Relaxed crystal structures

VCrRu2 (Fm-3m), relaxed in r2SCAN:
{"group": "Fm-3m", "cell": {"a": 5.989}, "sites": [["V", "4b", 0.5, 0.5, 0.5], ["Ru", "8c", 0.25, 0.25, 0.25], ["Cr", "4a", 0, 0, 0]]}

V3MnB8 (P6/mmm), relaxed in r2SCAN:
{"group": "P6/mmm", "cell": {"a": 5.988, "c": 3.025}, "sites": [["Mn", "1a", 0, 0, 0], ["V", "3f", 0.5, 0, 0], ["B", "2d", "1/3", "2/3", 0.5], ["B", "6m", 0.1666, 0.3332, 0.5]]}

V3CrRu4 (Im-3m), relaxed in r2SCAN:
{"group": "Im-3m", "cell": {"a": 5.986}, "sites": [["Cr", "2a", 0, 0, 0], ["V", "6b", 0, 0.5, 0.5], ["Ru", "8c", 0.25, 0.25, 0.25]]}

TiV6CrRu8 (Pm-3m), relaxed in r2SCAN:
{"group": "Pm-3m", "cell": {"a": 6.011}, "sites": [["Cr", "1a", 0, 0, 0], ["Ti", "1b", 0.5, 0.5, 0.5], ["V", "3c", 0, 0.5, 0.5], ["V", "3d", 0.5, 0, 0], ["Ru", "8g", 0.2524, 0.2524, 0.2524]]}

V3CrNi8 (Fmmm), relaxed in PBEsol:
{"group": "Fmmm", "cell": {"a": 4.957, "b": 14.911, "c": 7.05}, "sites": [["Cr", "4a", 0, 0, 0], ["V", "4b", 0, 0, 0.5], ["V", "8f", 0.25, 0.25, 0.25], ["Ni", "8h", 0, 0.1641, 0], ["Ni", "8h", 0, 0.3331, 0], ["Ni", "16k", 0.25, 0.0829, 0.25]]}

V3MnNi8 (Fmmm), relaxed in r2SCAN:
{"group": "Fmmm", "cell": {"a": 5.006, "b": 15.054, "c": 7.097}, "sites": [["Mn", "4a", 0, 0, 0], ["V", "4b", 0, 0, 0.5], ["V", "8f", 0.25, 0.25, 0.25], ["Ni", "8h", 0, 0.1658, 0], ["Ni", "8h", 0, 0.3333, 0], ["Ni", "16k", 0.25, 0.0852, 0.25]]}

V4MnNi10 (Immm), relaxed in r2SCAN:
{"group": "Immm", "cell": {"a": 12.547, "b": 7.531, "c": 3.531}, "sites": [["Mn", "2a", 0, 0, 0], ["V", "4e", 0.2008, 0, 0], ["V", "4e", 0.4006, 0, 0], ["Ni", "4g", 0, 0.3329, 0], ["Ni", "8n", 0.1994, 0.332, 0], ["Ni", "8n", 0.3998, 0.3316, 0]]}

V4MnNi10 (Immm), relaxed in r2SCAN:
{"group": "Immm", "cell": {"a": 2.507, "b": 7.533, "c": 17.674}, "sites": [["Mn", "2a", 0, 0, 0], ["V", "4i", 0, 0, 0.1999], ["V", "4i", 0, 0, 0.3994], ["Ni", "4g", 0, 0.3338, 0], ["Ni", "8l", 0, 0.3317, 0.1999], ["Ni", "8l", 0, 0.3302, 0.4]]}
